Relaxed crystal structures

Li3W4O4(PO4)5 (Cc), relaxed in r2SCAN+U:
{"group": "Cc", "cell": {"a": 16.969, "b": 8.463, "c": 15.106, "beta": 118.49}, "sites": [["Li", "4a", 0, 0.0085, 0], ["Li", "4a", 0.1519, 0.4705, 0.7066], ["Li", "4a", 0.2762, 0.029, 0.2569], ["W", "4a", 0.0641, 0.3083, 0.4628], ["W", "4a", 0.1253, 0.183, 0.7997], ["W", "4a", 0.3002, 0.319, 0.1617], ["W", "4a", 0.361, 0.1947, 0.4994], ["P", "4a", 0.2051, 0.0066, 0.5237], ["P", "4a", 0.22, 0.4946, 0.4388], ["P", "4a", 0.4535, 0.1767, 0.0854], ["P", "4a", 0.4624, 0.3938, 0.7304], ["P", "4a", 0.4731, 0.1771, 0.3779], ["O", "4a", 0.0404, 0.0007, 0.7446], ["O", "4a", 0.041, 0.3276, 0.6878], ["O", "4a", 0.0493, 0.2442, 0.8704], ["O", "4a", 0.1132, 0.0771, 0.501], ["O", "4a", 0.1333, 0.3749, 0.5822], ["O", "4a", 0.1467, 0.3677, 0.4065], ["O", "4a", 0.1903, 0.1239, 0.7467], ["O", "4a", 0.194, 0.393, 0.8485], ["O", "4a", 0.2, 0.0837, 0.9343], ["O", "4a", 0.2232, 0.4108, 0.0262], ["O", "4a", 0.2342, 0.3725, 0.2146], ["O", "4a", 0.234, 0.1052, 0.1144], ["O", "4a", 0.275, 0.1386, 0.5527], ["O", "4a", 0.2947, 0.1255, 0.38], ["O", "4a", 0.3106, 0.4185, 0.4655], ["O", "4a", 0.3782, 0.2562, 0.0945], ["O", "4a", 0.3802, 0.4925, 0.711], ["O", "4a", 0.3858, 0.178, 0.2763], ["O", "4a", 0.4332, 0.0047, 0.0537], ["O", "4a", 0.4428, 0.2875, 0.6403], ["O", "4a", 0.4582, 0.2692, 0.4583], ["O", "4a", 0.4723, 0.2718, 1.0088], ["O", "4a", 0.4909, 0.0029, 0.4062], ["O", "4a", 0.486, 0.2958, 0.8249]]}

Ca2FeWO6 (P21/c), relaxed in r2SCAN+U:
{"group": "P2_1/c", "cell": {"a": 5.445, "b": 5.675, "c": 9.448, "beta": 126.05}, "sites": [["Ca", "4e", 0.2629, 0.0599, 0.7473], ["Fe", "2a", 0, 0, 0], ["W", "2d", 0.5, 0, 0.5], ["O", "4e", 0.1588, 0.0317, 0.2576], ["O", "4e", 0.261, 0.6847, 0.0471], ["O", "4e", 0.3723, 0.2181, 0.0528]]}

Li4MnW3O12 (P2), relaxed in r2SCAN+U:
{"group": "P2", "cell": {"a": 4.951, "b": 8.89, "c": 5.018, "beta": 91.17}, "sites": [["Li", "1a", 0, 0, 0], ["Li", "1b", 0, 0.3441, 0.5], ["Li", "1c", 0.5, 0.8725, 0], ["Li", "1d", 0.5, 0.5129, 0.5], ["Mn", "1a", 0, 0.5989, 0], ["W", "1b", 0, 0.7715, 0.5], ["W", "1c", 0.5, 0.311, 0], ["W", "1d", 0.5, 0.0872, 0.5], ["O", "2e", 0.191, 0.8121, 0.8097], ["O", "2e", 0.2262, 0.6376, 0.3495], ["O", "2e", 0.2605, 0.9577, 0.3465], ["O", "2e", 0.2679, 0.4398, 0.8345], ["O", "2e", 0.2942, 0.2705, 0.3073], ["O", "2e", 0.2972, 0.1309, 0.8057]]}

CoW3(PO4)6 (R3), relaxed in r2SCAN+U:
{"group": "R3", "cell": {"a": 8.602, "c": 21.789}, "sites": [["Co", "3a", 0, 0, -0.0013], ["W", "3a", 0, 0, 0.2176], ["W", "3a", 0, 0, 0.5011], ["W", "3a", 0, 0, 0.7162], ["P", "9b", 0.0051, 0.2841, 0.1071], ["P", "9b", -0.0012, 0.7149, 0.6104], ["O", "9b", -0.0176, 0.8142, 0.5526], ["O", "9b", 0.0504, 0.2098, 0.766], ["O", "9b", 0.0095, 0.8224, 0.2699], ["O", "9b", 0.069, 0.2233, 0.0545], ["O", "9b", 0.1483, 0.4696, 0.8348], ["O", "9b", 0.1464, 0.488, 0.12], ["O", "9b", 0.1769, 0.7199, 0.3331], ["O", "9b", 0.1805, 0.739, 0.6134]]}

Mn3WO6 (R3), relaxed in r2SCAN+U:
{"group": "R3", "cell": {"a": 5.325, "c": 14.072}, "sites": [["Mn", "3a", 0, 0, 0], ["Mn", "3a", 0, 0, 0.505], ["Mn", "3a", 0, 0, 0.2254], ["W", "3a", 0, 0, 0.7167], ["O", "9b", 0.011, 0.6327, 0.4489], ["O", "9b", -0.0146, 0.2758, 0.6236]]}

Li4MnW3O12 (P1), relaxed in r2SCAN+U:
{"group": "P1", "cell": {"a": 10.92, "b": 5.44, "c": 5.412, "alpha": 55.79, "beta": 56.71, "gamma": 56.11}, "sites": [["Mn", "1a", 0.0003, 0.0058, 0.0011], ["W", "1a", 0.4958, -0.0094, 0], ["W", "1a", 0.2322, 0.5344, 0.4868], ["W", "1a", 0.7602, 0.4734, 0.5019], ["Li", "1a", 0.1451, 0.3071, 0.2587], ["Li", "1a", 0.6415, 0.2621, 0.2943], ["Li", "1a", 0.3964, 0.7767, 0.7719], ["Li", "1a", 0.8846, 0.783, 0.7905], ["O", "1a", 0.0676, 0.3976, 0.7037], ["O", "1a", 0.553, 0.3461, 0.7304], ["O", "1a", 0.37, 0.1022, 0.3462], ["O", "1a", 0.841, 0.1291, 0.3964], ["O", "1a", 0.2055, 0.6993, 0.1068], ["O", "1a", 0.6752, 0.7343, 0.1108], ["O", "1a", 0.4341, 0.6166, 0.2227], ["O", "1a", 0.9265, 0.597, 0.2392], ["O", "1a", 0.1251, 0.8842, 0.5773], ["O", "1a", 0.6092, 0.844, 0.6171], ["O", "1a", 0.3177, 0.2272, 0.8349], ["O", "1a", 0.7952, 0.2371, 0.8707]]}

Li4MnW3O12 (P1), relaxed in r2SCAN+U:
{"group": "P1", "cell": {"a": 5.119, "b": 7.492, "c": 5.5, "alpha": 84.82, "beta": 89.54, "gamma": 90.36}, "sites": [["Mn", "1a", -0.0027, -0.0149, -0.0145], ["W", "1a", 0.4962, 0.5073, 0.5], ["W", "1a", -0.014, 0.4843, 0.0175], ["W", "1a", 0.5111, 0.0139, 0.4583], ["Li", "1a", 0.0037, 0.2568, 0.5775], ["Li", "1a", 0.4933, 0.8019, 0.0343], ["Li", "1a", -0.0124, 0.8094, 0.5752], ["Li", "1a", 0.5081, 0.1839, -0.0975], ["O", "1a", 0.877, 0.2633, 0.9295], ["O", "1a", 0.3568, 0.7253, 0.4574], ["O", "1a", 0.3066, 0.4137, 0.7632], ["O", "1a", 0.7864, 0.9086, 0.2967], ["O", "1a", 0.791, 0.5568, 0.6527], ["O", "1a", 0.3409, 0.0356, 0.1562], ["O", "1a", 0.1246, 0.7056, 0.9361], ["O", "1a", 0.6269, 0.2496, 0.4643], ["O", "1a", 0.6811, 0.549, 0.1642], ["O", "1a", 0.199, 0.04, 0.6307], ["O", "1a", 0.178, 0.4168, 0.284], ["O", "1a", 0.6707, 0.9295, 0.7564]]}
